Relaxed point defects in Ca3Pd4Bi8 (Pbam)

Each is one defect in a periodic cell, named by the atoms that it adds and removes. Nearby atoms may have rearranged, and its site needn't be the most stable one. Unless it was free, the lattice is the bulk crystal's, which may come from another functional.

One interstitial O atom (Bi48Ca18OPd24), relaxed in r2SCAN+rVV10 with the lattice free:
91
Lattice="-10.8109 -0.0055 0 -10.8109 -0.0055 -12.5526 -21.6298 -17.096 0" pbc="T T T"
Ca -36.326 -13.715 -12.547
Pd -27.824 -11.566 -12.55
Bi -23.021 -9.181 -12.529
Pd -26.273 -5.543 -12.543
Ca -27.059 -8.557 -12.386
Pd -37.364 -15.782 -10.456
Bi -34.571 -15.658 -10.456
Bi -31.307 -14.669 -10.456
Bi -28.249 -13.52 -10.456
Bi -33.62 -12.227 -10.456
Bi -25.864 -11.087 -10.456
Bi -29.214 -10.29 -10.456
Pd -31.94 -9.912 -10.456
O -28.155 -8.279 -10.456
Pd -22.086 -7.199 -10.456
Bi -24.862 -7.043 -10.456
Bi -17.32 -5.934 -10.456
Bi -20.427 -4.878 -10.456
Bi -14.998 -3.593 -10.456
Bi -22.737 -2.458 -10.456
Bi -19.509 -1.463 -10.456
Pd -16.725 -1.332 -10.456
Ca -27.059 -8.557 -8.526
Pd -33.234 -14.106 -8.358
Ca -25.516 -13.709 -8.365
Pd -27.824 -11.566 -8.362
Bi -23.021 -9.181 -8.383
Pd -15.462 -5.538 -8.369
Ca -23.152 -5.142 -8.351
Bi -14.838 -0.66 -8.351
Ca -32.441 -17.095 -8.341
Bi -28.449 -16.452 -8.345
Ca -30.955 -12.005 -8.284
Bi -20.24 -7.905 -8.348
Ca -17.745 -3.35 -8.306
Pd -20.841 -3.007 -8.35
Pd -26.557 -15.753 -6.263
Bi -34.572 -15.632 -6.268
Bi -28.236 -13.438 -6.264
Bi -22.861 -12.203 -6.268
Bi -25.904 -10.985 -6.284
Bi -18.344 -9.997 -6.285
Pd -21.152 -9.905 -6.259
Pd -22.122 -7.221 -6.288
Bi -24.924 -7.103 -6.284
Bi -17.372 -6.116 -6.288
Bi -20.429 -4.911 -6.275
Bi -15.02 -3.67 -6.26
Bi -11.969 -2.459 -6.267
Bi -31.31 -14.656 -6.247
Bi -8.706 -1.465 -6.242
Pd -16.713 -1.341 -6.243
Bi -28.443 -16.445 -4.18
Pd -22.429 -14.08 -4.18
Ca -25.514 -13.68 -4.18
Ca -20.109 -11.946 -4.18
Pd -27.805 -11.544 -4.18
Bi -23.044 -9.175 -4.18
Ca -16.231 -8.55 -4.18
Bi -20.242 -7.921 -4.18
Pd -15.466 -5.567 -4.18
Ca -12.354 -5.164 -4.18
Ca -17.756 -3.435 -4.18
Pd -10.059 -3.026 -4.18
Bi -14.82 -0.646 -4.18
Ca -10.84 -0.008 -4.18
Pd -26.557 -15.753 -2.096
Bi -23.762 -15.627 -2.092
Bi -20.5 -14.651 -2.112
Bi -28.236 -13.438 -2.096
Bi -22.861 -12.203 -2.092
Bi -25.904 -10.985 -2.075
Bi -18.344 -9.997 -2.074
Pd -21.152 -9.905 -2.1
Pd -11.311 -7.216 -2.072
Bi -14.113 -7.097 -2.076
Bi -17.372 -6.116 -2.071
Bi -9.618 -4.906 -2.084
Bi -15.02 -3.67 -2.1
Bi -11.969 -2.459 -2.092
Bi -8.706 -1.465 -2.118
Pd -5.902 -1.336 -2.116
Ca -20.145 -11.999 -0.076
Ca -6.934 -3.345 -0.054
Ca -32.441 -17.095 -0.019
Bi -28.449 -16.452 -0.015
Pd -22.423 -14.1 -0.002
Bi -20.24 -7.905 -0.011
Ca -12.341 -5.136 -0.008
Pd -10.03 -3.002 -0.01
Bi -4.028 -0.655 -0.008
